Relaxed structures from a DFT study of these cases:
- MoO2Cl2 adsorbed on a full inhibitor layer of butylphosphonic acid (bound by BuPO3H2 + OH* → PC4H10O3* + H2O; 3.4 per nm²) on amorphous TiO2 with 4.1 OH per nm²
- the reaction [C4H9O3P]H* + MoO2Cl2 → [C4H9O3P]MoO2Cl* + HCl at a full inhibitor layer of butylphosphonic acid (bound by BuPO3H2 + OH* → PC4H10O3* + H2O; 3.4 per nm²) on amorphous TiO2 with 4.1 OH per nm²
- the reaction O-H* + MoO2Cl2 → O-MoO2Cl* + HCl at a full inhibitor layer of butylphosphonic acid (bound by BuPO3H2 + OH* → PC4H10O3* + H2O; 3.4 per nm²) on amorphous TiO2 with 4.1 OH per nm²
- MoO2Cl2 adsorbed on a full inhibitor layer of butylphosphonic acid (bound by BuPO3H2 + OH* → PC4H10O3* + H2O; 3.4 per nm²), less one molecule per cell, on amorphous TiO2 with 4.1 OH per nm²
- the reaction O-H* + MoO2Cl2 → O-MoO2Cl* + HCl at a full inhibitor layer of butylphosphonic acid (bound by BuPO3H2 + OH* → PC4H10O3* + H2O; 3.4 per nm²), less one molecule per cell, on amorphous TiO2 with 4.1 OH per nm²

They can include metastable forms and reference structures, such as a clean host or a free molecule. Learned potentials proposed many of the starting structures, and made any amorphous part.

A slab (C20ClH50MoO87P5Ti36), relaxed in r2SCAN+rVV10 with the first 47 atoms held:
200
Lattice="13 0 0 -6.5 11.2583 0 0 0 30" pbc="T T F"
O 7.145 3.862 6
O -3.152 5.491 6.403
O 4.19 3.112 6.476
O 3.922 0.177 6.751
Ti 8.773 4.061 6.781
O -2.293 8.465 6.923
O 9.6 2.466 7.042
Ti 5.65 3.967 7.069
Ti -2.344 6.75 7.475
Ti 3.905 1.723 7.724
O 5.365 5.664 7.66
Ti -2.189 10.043 7.885
O -0.652 6.258 7.987
Ti 9.406 1.253 8.396
O 8.118 4.448 8.43
O 4.618 8.38 8.356
O 4.009 11.092 8.418
O 5.609 2.754 8.466
O 7.615 0.843 8.588
O 2.293 1.978 8.579
O -0.467 9.516 8.633
O -3.709 9.711 8.83
Ti 5.281 6.845 9.042
O 4.681 0.531 9.054
O -3.212 6.684 9.059
O 7.301 7.459 9.077
O 1.489 4.777 9.332
O 6.505 10.214 9.357
Ti 4.756 9.804 9.48
Ti 6.247 1.338 9.596
Ti 8.244 5.801 9.605
Ti 0.101 5.889 9.558
Ti -5.105 9.102 9.731
O 9.809 2.031 9.945
O 3.756 6.204 9.909
Ti 1.299 1.832 10.098
Ti 0.307 9.35 10.187
O 2.165 9.78 10.227
O -0.526 1.768 10.281
O 6.402 5.481 10.282
O 0.693 7.411 10.531
Ti 2.87 4.807 10.566
O -1.097 5.112 10.661
O 4.293 3.589 10.766
O 5.373 8.192 10.752
O -0.17 11.157 10.923
O 1.778 0.325 10.963
O 6.791 2.571 11.108
O 8.938 4.993 11.126
Ti 10.989 1.43 11.214
O 1.746 3.114 11.317
O -1.365 8.965 11.32
O 4.385 10.749 11.254
Ti 5.823 4.255 11.43
O -4.465 8.844 11.457
Ti -2.419 4.923 11.843
Ti 2.671 10.079 11.907
O 2.013 5.468 12.133
O 8.845 0.691 12.212
O 10.807 3.05 12.23
O 4.755 5.687 12.304
Ti -2.88 8.582 12.263
Ti 1.475 7.282 12.359
Ti 5.055 7.63 12.411
O 3.131 8.211 12.406
O 0.946 9.349 12.387
O -2.524 6.757 12.462
Ti 2.18 0.053 12.733
Ti 7.495 1.772 12.681
Ti -0.701 10.347 12.737
O -2.675 10.511 12.822
O 6.791 7.16 12.987
Ti 1.976 3.441 13.147
O 12.017 1.195 13.202
O 6.377 4.043 13.346
O 2.29 1.675 13.414
O 6.284 0.722 13.453
O 5.449 9.195 13.489
O -1.959 4.819 13.805
O 0.465 6.961 13.759
O -5.521 10.478 13.816
O 3.479 3.913 13.945
Ti -1.276 3.071 13.954
O -3.798 8.225 13.983
Ti 7.342 8.526 13.997
O 8.373 2.582 14.148
Ti 4.845 5.087 14.087
O -0.901 9.195 14.178
Ti 5.348 10.921 14.192
Ti -2.98 6.465 14.343
O 0.59 3.589 14.446
O 4.341 6.812 14.506
O 3.542 10.836 14.497
O 8.586 5.471 14.892
Ti 7.382 4.135 15.1
H 4.265 0.776 15.342
Ti -0.16 7.914 15.274
O 1.577 8.781 15.29
O 10.896 2.473 15.362
O -1.919 7.155 15.52
O 5.996 5.314 15.606
O 6.004 2.716 15.716
O 6.829 8.079 15.684
H -1.234 10.64 15.707
Ti 9.12 1.907 15.758
O 2.33 2.148 16.015
Ti 2.794 9.787 15.991
C 4.854 0.295 16.128
O 7.568 0.72 16.093
Ti 5.293 7.238 16.057
O 5.823 11.191 16.059
H -4.267 10.661 16.199
O 2.786 4.843 16.306
O 4.169 8.7 16.324
P 6.213 1.402 16.437
Mo 1.616 3.624 16.369
O 0.152 6.088 16.429
O 8.461 3.301 16.537
H -3.138 9.342 16.491
H -2.879 5.053 16.603
O 10.039 0.487 16.97
C -3.602 10.222 16.951
O -0.271 3.786 17.053
O -0.25 8.687 17.181
P 11.53 0.29 17.337
C -2.522 11.222 17.327
P -0.648 5.278 17.423
H -0.787 2.417 17.563
C -2.421 5.232 17.57
H 3.521 0.871 17.737
O 2 9.764 17.788
O 5.389 6.721 17.883
H 9 6.663 17.9
H -5.134 9.048 17.937
O -0.891 1.545 18.033
O 6.272 1.692 18.007
H 10.408 4.308 18.138
H -1.911 10.791 18.123
H 5.938 2.576 18.226
H -2.408 7.317 18.201
P 0.819 8.911 18.243
C -4.393 9.813 18.178
C -3.025 6.422 18.336
H 4.451 9.522 18.403
H 6.144 9.914 18.622
C 5.137 10.332 18.643
H -4.897 10.68 18.616
Cl 2.004 3.231 18.706
O 1.365 7.525 18.729
H 3.835 4.12 18.794
O 4.747 4.488 18.875
O -0.195 5.565 18.886
H 0.489 6.305 18.914
H -3.727 9.407 18.942
H 2.36 7.229 18.988
P 4.778 6.057 19.125
H -0.217 10.715 19.292
O 3.439 6.598 19.515
C 0.063 9.72 19.649
C -3.177 6.096 19.822
H 9.081 5.295 19.923
H -0.867 9.189 19.872
H 10.328 0.14 19.992
C 4.812 10.916 20.021
H 6.823 5.635 20.214
H -2.236 5.684 20.194
H 12.033 0.437 20.278
H 8.492 7.737 20.34
C 5.959 6.262 20.448
H 6.295 7.301 20.408
H -2.807 8.067 20.637
H 1.877 10.359 20.616
C -3.573 7.289 20.678
H 4.119 9.035 20.811
C 0.943 9.865 20.899
H -0.439 7.32 21.128
H 1.96 7.959 21.126
H 5.814 9.371 21.119
C 4.819 9.831 21.091
H 0.423 10.559 21.569
H -3.693 7.003 21.725
C 1.251 8.582 21.675
H 4.95 4.937 21.827
C 5.372 5.948 21.825
H 8.005 4.935 22.005
H 4.538 6.631 22.005
C 0.017 7.757 22.019
H -0.742 8.365 22.52
C 4.474 10.374 22.471
H 3.483 10.835 22.473
H 1.76 8.876 22.599
H 0.274 6.93 22.683
H 5.192 11.137 22.782
C 7.445 4.963 22.941
C 6.401 6.073 22.948
H 6.892 7.05 22.875
H 6.971 3.988 23.072
H 4.477 9.584 23.224
H 8.168 5.093 23.748
H 5.876 6.065 23.907

A slab (C20H51O85P5Ti36), relaxed in r2SCAN+rVV10 with the first 47 atoms held:
197
Lattice="13 0 0 -6.5 11.2583 0 0 0 30" pbc="T T F"
O 7.145 3.862 6
O -3.152 5.491 6.403
O 4.19 3.112 6.476
O 3.922 0.177 6.751
Ti 8.773 4.061 6.781
O -2.293 8.465 6.923
O 9.6 2.466 7.042
Ti 5.65 3.967 7.069
Ti -2.344 6.75 7.475
Ti 3.905 1.723 7.724
O 5.365 5.664 7.66
Ti -2.189 10.043 7.885
O -0.652 6.258 7.987
Ti 9.406 1.253 8.396
O 8.118 4.448 8.43
O 4.618 8.38 8.356
O 4.009 11.092 8.418
O 5.609 2.754 8.466
O 7.615 0.843 8.588
O 2.293 1.978 8.579
O -0.467 9.516 8.633
O -3.709 9.711 8.83
Ti 5.281 6.845 9.042
O 4.681 0.531 9.054
O -3.212 6.684 9.059
O 7.301 7.459 9.077
O 1.489 4.777 9.332
O 6.505 10.214 9.357
Ti 4.756 9.804 9.48
Ti 6.247 1.338 9.596
Ti 8.244 5.801 9.605
Ti 0.101 5.889 9.558
Ti -5.105 9.102 9.731
O 9.809 2.031 9.945
O 3.756 6.204 9.909
Ti 1.299 1.832 10.098
Ti 0.307 9.35 10.187
O 2.165 9.78 10.227
O -0.526 1.768 10.281
O 6.402 5.481 10.282
O 0.693 7.411 10.531
Ti 2.87 4.807 10.566
O -1.097 5.112 10.661
O 4.293 3.589 10.766
O 5.373 8.192 10.752
O -0.17 11.157 10.923
O 1.778 0.325 10.963
O 6.786 2.573 11.106
O 8.888 5.017 11.142
Ti 10.989 1.419 11.2
O 1.833 3.081 11.335
O -1.364 8.973 11.346
O 4.375 10.72 11.264
Ti 5.82 4.254 11.439
O -4.45 8.811 11.443
Ti -2.46 4.958 11.822
Ti 2.66 10.126 11.916
O 10.703 3.066 12.128
O 2.007 5.539 12.104
O 8.807 0.703 12.187
O 4.716 5.643 12.323
Ti 1.53 7.309 12.266
O 3.135 8.185 12.35
Ti -2.895 8.583 12.294
Ti 5.072 7.577 12.393
O 0.951 9.312 12.413
O -2.544 6.775 12.478
Ti 2.178 0.072 12.744
Ti 7.464 1.8 12.7
Ti -0.703 10.319 12.753
O -2.684 10.51 12.858
O 6.801 7.11 12.978
O 11.917 1.179 13.096
Ti 1.961 3.376 13.204
O 6.255 0.717 13.432
O 6.313 3.966 13.364
O 5.43 9.111 13.485
O 2.264 1.636 13.593
O 0.386 6.842 13.73
O -5.554 10.423 13.703
Ti -1.376 3.049 13.802
O 0.333 3.715 13.829
O -2.122 4.809 13.759
H 0.363 5.889 13.939
O -3.815 8.216 14.023
Ti 7.31 8.479 14.013
O 8.386 2.607 14.134
Ti 4.788 5.036 14.124
Ti 5.299 10.881 14.084
O 3.297 4.062 14.239
O -0.893 9.167 14.212
Ti -3.026 6.439 14.376
O 3.486 10.753 14.373
O 4.306 6.788 14.525
O 8.53 5.47 14.944
Ti 7.362 4.098 15.135
H 4.751 0.038 15.289
O 10.901 2.487 15.314
O 1.536 8.77 15.298
Ti -0.181 7.927 15.382
O -1.877 7.056 15.537
O 5.932 5.235 15.636
Ti 9.204 1.911 15.734
O 6.051 2.593 15.715
O 6.78 8.031 15.693
H -4.289 11.089 15.815
O 7.659 0.613 15.936
O 5.821 11.183 15.851
Ti 2.76 9.837 15.965
Ti 5.205 7.242 16.068
C 4.93 0.232 16.347
O 0.458 6.138 16.275
O 4.115 8.744 16.299
P 6.347 1.292 16.426
H 3.487 1.828 16.509
O 8.454 3.248 16.567
H -2.306 4.847 16.612
O 0.508 3.661 16.705
H -1.326 10.533 16.805
O 10.116 0.478 16.891
C -4.031 11.223 16.87
C 3.693 0.866 16.987
H -0.018 2.836 17.058
H -3.088 9.261 17.055
P 11.672 0.446 17.186
P 0.003 5.032 17.207
O -0.296 8.636 17.243
H 1.624 0.499 17.316
C -1.751 4.907 17.548
H -4.781 9.283 17.497
C -3.859 9.866 17.539
O -0.764 1.747 17.649
H 3.061 4.725 17.591
H 8.722 6.198 17.66
H 4.524 3.767 17.756
O 5.047 6.651 17.845
O 1.929 9.794 17.782
H 3.892 1.065 18.044
O 6.521 1.573 17.99
H -1.865 3.928 18.028
H 7.115 2.325 18.139
H -2.011 6.995 18.073
H 5.01 9.541 18.207
C 3.776 4.334 18.322
P 0.706 9.07 18.308
C -2.29 6.011 18.46
C 5.44 10.503 18.485
O 0.667 5.233 18.623
C 9.194 5.952 18.619
H -3.58 9.986 18.592
H 6.524 10.376 18.55
H 2.407 2.763 18.757
H 8.887 4.927 18.853
H 0.743 6.181 18.866
P 4.649 5.731 19.026
O 1.192 7.777 19.102
H -0.719 10.811 19.068
H 2.158 7.595 19.202
C 3.049 3.439 19.332
H -1.822 5.909 19.446
H -3.978 7.92 19.506
C -0.123 10.036 19.555
H 4.726 2.131 19.666
O 3.481 6.641 19.748
C 8.701 6.895 19.706
H 3.795 11.21 19.675
H 7.615 6.872 19.783
C 4.858 10.994 19.815
H 2.361 4.044 19.927
H 8.043 0.066 19.96
O 5.688 5.405 20.013
H 11.841 0.676 20.098
H -0.816 9.36 20.068
H 2.647 0.88 20.312
C 3.943 2.619 20.256
H 7.03 9.264 20.468
C 0.879 10.664 20.526
H 4.54 9.033 20.63
H 3.623 6.619 20.702
H 9.105 6.605 20.68
C 5.024 9.969 20.935
C 3.129 1.572 21.008
H 4.467 3.278 20.954
H 1.513 9.883 20.962
H 6.107 0.996 21.192
C 6.477 9.697 21.302
C 6.709 0.199 21.638
H 2.338 2.039 21.6
H -6.018 10.621 21.597
H 3.748 0.986 21.69
H 4.483 10.329 21.817
H 8.423 1.453 22.073
H 6.552 8.994 22.133
H -0.486 10.809 22.183
C 7.725 0.798 22.601
H 8.31 0.017 23.092
H 7.239 1.39 23.377

A slab (C20ClH50MoO87P5Ti36), relaxed in r2SCAN+rVV10 with the first 47 atoms held:
200
Lattice="13 0 0 -6.5 11.2583 0 0 0 30" pbc="T T F"
O 7.145 3.862 6
O -3.152 5.491 6.403
O 4.19 3.112 6.476
O 3.922 0.177 6.751
Ti 8.773 4.061 6.781
O -2.293 8.465 6.923
O 9.6 2.466 7.042
Ti 5.65 3.967 7.069
Ti -2.344 6.75 7.475
Ti 3.905 1.723 7.724
O 5.365 5.664 7.66
Ti -2.189 10.043 7.885
O -0.652 6.258 7.987
Ti 9.406 1.253 8.396
O 8.118 4.448 8.43
O 4.618 8.38 8.356
O 4.009 11.092 8.418
O 5.609 2.754 8.466
O 7.615 0.843 8.588
O 2.293 1.978 8.579
O -0.467 9.516 8.633
O -3.709 9.711 8.83
Ti 5.281 6.845 9.042
O 4.681 0.531 9.054
O -3.212 6.684 9.059
O 7.301 7.459 9.077
O 1.489 4.777 9.332
O 6.505 10.214 9.357
Ti 4.756 9.804 9.48
Ti 6.247 1.338 9.596
Ti 8.244 5.801 9.605
Ti 0.101 5.889 9.558
Ti -5.105 9.102 9.731
O 9.809 2.031 9.945
O 3.756 6.204 9.909
Ti 1.299 1.832 10.098
Ti 0.307 9.35 10.187
O 2.165 9.78 10.227
O -0.526 1.768 10.281
O 6.402 5.481 10.282
O 0.693 7.411 10.531
Ti 2.87 4.807 10.566
O -1.097 5.112 10.661
O 4.293 3.589 10.766
O 5.373 8.192 10.752
O -0.17 11.157 10.923
O 1.778 0.325 10.963
O 6.787 2.574 11.109
O 8.888 5.017 11.141
Ti 10.989 1.417 11.201
O 1.831 3.082 11.335
O -1.361 8.97 11.349
O 4.375 10.718 11.26
Ti 5.82 4.254 11.438
O -4.452 8.813 11.445
Ti -2.459 4.957 11.822
Ti 2.662 10.119 11.912
O 10.705 3.065 12.127
O 2.008 5.537 12.106
O 8.814 0.698 12.19
O 4.719 5.647 12.322
Ti 1.528 7.308 12.269
O 3.136 8.185 12.35
Ti -2.893 8.584 12.291
Ti 5.074 7.582 12.395
O 0.953 9.31 12.414
O -2.543 6.774 12.477
Ti 2.184 0.077 12.744
Ti 7.472 1.794 12.697
Ti -0.699 10.314 12.764
O -2.681 10.509 12.858
O 6.805 7.121 12.974
O 11.907 1.176 13.099
Ti 1.963 3.382 13.204
O 6.26 0.717 13.433
O 6.317 3.98 13.365
O 5.431 9.123 13.485
O 2.281 1.643 13.59
O 0.39 6.844 13.735
O -5.544 10.433 13.708
Ti -1.379 3.046 13.805
O 0.334 3.705 13.834
O -2.121 4.807 13.759
H 0.358 5.891 13.94
O -3.811 8.218 14.022
Ti 7.318 8.494 14
O 8.389 2.607 14.132
Ti 4.792 5.041 14.122
Ti 5.286 10.886 14.101
O 3.297 4.075 14.242
O -0.886 9.176 14.224
Ti -3.023 6.439 14.374
O 3.483 10.763 14.41
O 4.319 6.8 14.518
O 8.532 5.468 14.949
Ti 7.363 4.098 15.13
H 4.694 0.121 15.263
O 10.898 2.481 15.318
O 1.546 8.76 15.306
Ti -0.177 7.931 15.402
O -1.878 7.053 15.533
O 5.934 5.246 15.639
Ti 9.203 1.897 15.735
O 6.045 2.603 15.688
O 6.79 8.045 15.686
O 7.646 0.617 15.932
H -4.344 11.202 15.851
O 5.818 11.205 15.86
Ti 2.755 9.821 16.003
Ti 5.226 7.248 16.055
C 4.905 0.262 16.324
O 0.453 6.133 16.285
O 4.119 8.726 16.315
P 6.334 1.303 16.407
H 3.497 1.877 16.587
O 8.449 3.234 16.57
H -2.304 4.85 16.605
O 0.503 3.658 16.729
H -1.352 10.541 16.733
C 2.454 0.018 16.901
O 10.109 0.472 16.915
H -3.129 9.293 16.937
C 3.697 0.892 17.021
H -0.026 2.838 17.084
P 11.667 0.448 17.205
P -0.003 5.033 17.225
O -0.303 8.647 17.226
H 1.634 0.537 17.407
C -1.761 4.91 17.549
H 8.76 6.288 17.547
H -4.795 9.317 17.474
C -3.863 9.884 17.491
H 3.044 4.687 17.596
O -0.786 1.752 17.678
O 1.91 9.786 17.797
H 4.597 3.931 17.907
O 5.114 6.669 17.866
O 6.504 1.598 17.969
H -1.883 3.933 18.03
H 3.927 1.046 18.08
H 7.198 2.264 18.101
H -1.982 7 18.086
H 5.151 9.497 18.136
P 0.689 9.049 18.331
C 3.747 4.423 18.396
C -2.307 6.02 18.449
C 9.169 6.013 18.526
H -3.523 9.95 18.531
H 6.586 10.445 18.52
C 5.494 10.477 18.463
O 0.653 5.239 18.64
H 8.815 4.996 18.729
H 2.428 2.81 18.823
H 0.715 6.192 18.888
H -0.847 10.734 18.916
P 4.341 5.995 19.007
O 1.13 7.768 19.11
H 2.135 7.497 19.289
C 3.06 3.49 19.403
H -1.889 5.895 19.454
H 7.577 7.105 19.535
H -3.888 7.958 19.479
C -0.213 10.064 19.498
C 8.659 6.971 19.594
H 4.823 2.267 19.666
O 3.327 6.861 19.672
H 3.803 10.774 19.752
C 4.893 10.826 19.827
H 7.837 0.249 19.883
H 2.37 4.06 20.03
H -0.879 9.383 20.04
H 11.653 0.597 20.093
O 5.479 5.644 20.077
H 2.825 0.843 20.235
C 4.003 2.664 20.273
H -5.503 9.766 20.36
C 0.655 10.878 20.463
H 8.912 6.617 20.598
H 5.165 8.843 20.622
C 5.389 9.875 20.917
H 6.49 0.305 21
C 3.266 1.525 20.967
H 4.46 3.294 21.041
H 2.2 9.45 20.965
C 6.875 10.026 21.22
C 1.446 10.059 21.475
H -5.89 11.057 21.499
H 3.931 0.946 21.61
H 2.453 1.907 21.588
Mo 6.064 5.406 21.842
H 4.817 10.061 21.83
Cl 7.582 3.728 21.912
H 9.308 0.398 22.021
H 0.777 9.352 21.979
H 7.176 9.374 22.04
O 6.749 6.817 22.437
C 2.121 10.956 22.504
O 4.778 5.045 22.858
H 7.882 0.287 23.051
H 2.691 10.376 23.23

A slab (C16Cl2H42MoO85P4Ti36), relaxed in r2SCAN+rVV10 with the first 47 atoms held:
186
Lattice="13 0 0 -6.5 11.2583 0 0 0 30" pbc="T T F"
O 7.145 3.862 6
O -3.152 5.491 6.403
O 4.19 3.112 6.476
O 3.922 0.177 6.751
Ti 8.773 4.061 6.781
O -2.293 8.465 6.923
O 9.6 2.466 7.042
Ti 5.65 3.967 7.069
Ti -2.344 6.75 7.475
Ti 3.905 1.723 7.724
O 5.365 5.664 7.66
Ti -2.189 10.043 7.885
O -0.652 6.258 7.987
Ti 9.406 1.253 8.396
O 8.118 4.448 8.43
O 4.618 8.38 8.356
O 4.009 11.092 8.418
O 5.609 2.754 8.466
O 7.615 0.843 8.588
O 2.293 1.978 8.579
O -0.467 9.516 8.633
O -3.709 9.711 8.83
Ti 5.281 6.845 9.042
O 4.681 0.531 9.054
O -3.212 6.684 9.059
O 7.301 7.459 9.077
O 1.489 4.777 9.332
O 6.505 10.214 9.357
Ti 4.756 9.804 9.48
Ti 6.247 1.338 9.596
Ti 8.244 5.801 9.605
Ti 0.101 5.889 9.558
Ti -5.105 9.102 9.731
O 9.809 2.031 9.945
O 3.756 6.204 9.909
Ti 1.299 1.832 10.098
Ti 0.307 9.35 10.187
O 2.165 9.78 10.227
O -0.526 1.768 10.281
O 6.402 5.481 10.282
O 0.693 7.411 10.531
Ti 2.87 4.807 10.566
O -1.097 5.112 10.661
O 4.293 3.589 10.766
O 5.373 8.192 10.752
O -0.17 11.157 10.923
O 1.778 0.325 10.963
O 6.783 2.571 11.089
Ti 10.99 1.417 11.198
O 8.882 5.026 11.15
O 1.824 3.087 11.326
O -1.363 8.975 11.335
O 4.382 10.725 11.256
Ti 5.806 4.259 11.437
O -4.465 8.794 11.447
Ti -2.461 4.955 11.813
Ti 2.687 10.098 11.939
O 10.676 3.062 12.139
O 1.98 5.529 12.101
O 8.806 0.686 12.181
O 4.698 5.625 12.308
Ti 1.519 7.306 12.289
Ti -2.9 8.588 12.277
Ti 5.109 7.552 12.397
O 3.136 8.158 12.351
O 0.947 9.321 12.416
O -2.506 6.784 12.46
Ti 7.458 1.77 12.654
Ti -0.722 10.337 12.72
Ti 2.181 0.095 12.755
O -2.683 10.522 12.821
O 6.843 7.06 12.964
O 11.908 1.194 13.098
Ti 1.917 3.405 13.191
O 6.256 3.933 13.357
O 5.529 9.093 13.42
O 6.269 0.701 13.485
O 2.272 1.67 13.579
O -2.128 4.817 13.741
O -5.514 10.428 13.734
Ti -1.436 3.032 13.825
O 0.289 3.681 13.833
O 0.416 6.846 13.794
H 0.265 5.894 13.927
O -3.762 8.22 14.02
Ti 7.334 8.447 13.995
O 8.299 2.602 14.099
Ti 4.76 5.039 14.127
Ti 5.344 10.869 14.05
O 3.241 4.111 14.236
O -0.911 9.216 14.206
O 3.555 10.587 14.194
Ti -2.959 6.461 14.355
O 4.446 6.842 14.457
O 8.552 5.553 14.939
H 7.161 0.29 15.018
Ti 7.417 4.194 15.03
O 1.585 8.706 15.243
O 10.687 2.542 15.289
Ti -0.213 8.052 15.406
H 4.232 1.853 15.52
O -1.775 6.983 15.53
O 7.935 0.293 15.613
O 5.883 4.99 15.644
Ti 9.032 1.885 15.749
O 6.776 8.015 15.665
O 12.291 0.065 15.8
Ti 2.686 9.9 15.871
Ti 5.117 7.41 16.081
H 4.868 0.422 16.333
O 4.189 8.903 16.296
C 4.646 1.486 16.464
O 8.066 3.18 16.492
H 5.596 1.996 16.646
O 0.125 3.94 16.634
H 2.16 6.222 16.711
O 0.556 6.388 16.657
H 2.811 3.514 16.824
O 3.158 6.051 16.759
O 10.072 0.515 16.852
H -0.31 3.061 17.013
P 11.626 0.564 17.141
H -2.416 5.164 17.064
O -0.424 9.027 17.056
H 2.759 1.107 17.408
P -0.07 5.235 17.453
C 3.654 1.705 17.602
O -0.888 1.904 17.58
H 5.243 3.956 17.609
O 1.925 9.76 17.701
H -5.506 10.169 17.667
C 3.213 3.157 17.776
C -1.787 5.287 17.946
O 5.177 6.674 17.89
H 8.176 6.862 17.931
H 7.376 1.048 18.025
H 8.369 5.107 18.012
P 3.929 5.813 18.126
C 4.354 4.081 18.231
H -2.304 7.36 18.194
P 0.532 9.411 18.2
H 5.088 9.683 18.256
C 5.537 10.658 18.438
H 2.397 3.206 18.5
H -1.868 4.35 18.517
H 4.066 1.343 18.55
C 8.278 6.013 18.616
C -5.94 10.577 18.588
H 0.955 0.334 18.701
H -1.204 10.892 18.718
O 0.659 5.091 18.837
C -2.214 6.465 18.819
H 9.456 2.369 18.888
H 1.459 5.632 19.015
C 7.08 0.844 19.057
O 0.582 8.165 19.147
H -3.461 9.418 19.073
C -0.193 10.782 19.117
H 7.347 5.941 19.18
H 6.4 1.654 19.343
H 4.637 3.88 19.269
O 3.045 6.263 19.277
H 5.086 11.07 19.348
C -3.531 6.197 19.543
H -1.433 6.669 19.553
H 7.188 8.7 19.643
H 8.976 0.056 19.701
C -5.49 9.737 19.776
C 9.042 2.205 19.886
H 1.264 8.198 19.867
C 8.303 0.876 19.967
C -3.978 9.811 19.954
H 8.372 3.041 20.104
H -3.658 10.847 20.093
H 9.588 5.31 20.176
H -3.727 7.03 20.222
H -0.304 10.451 20.154
H 9.872 2.245 20.595
H 7.014 10.098 20.684
O 5.045 7.261 20.809
H -3.642 9.241 20.821
H 7.98 0.695 20.998
O 2.381 8.053 21.054
Mo 3.522 6.815 21.357
Cl 3.037 4.556 21.598
Cl 3.777 7.054 23.6
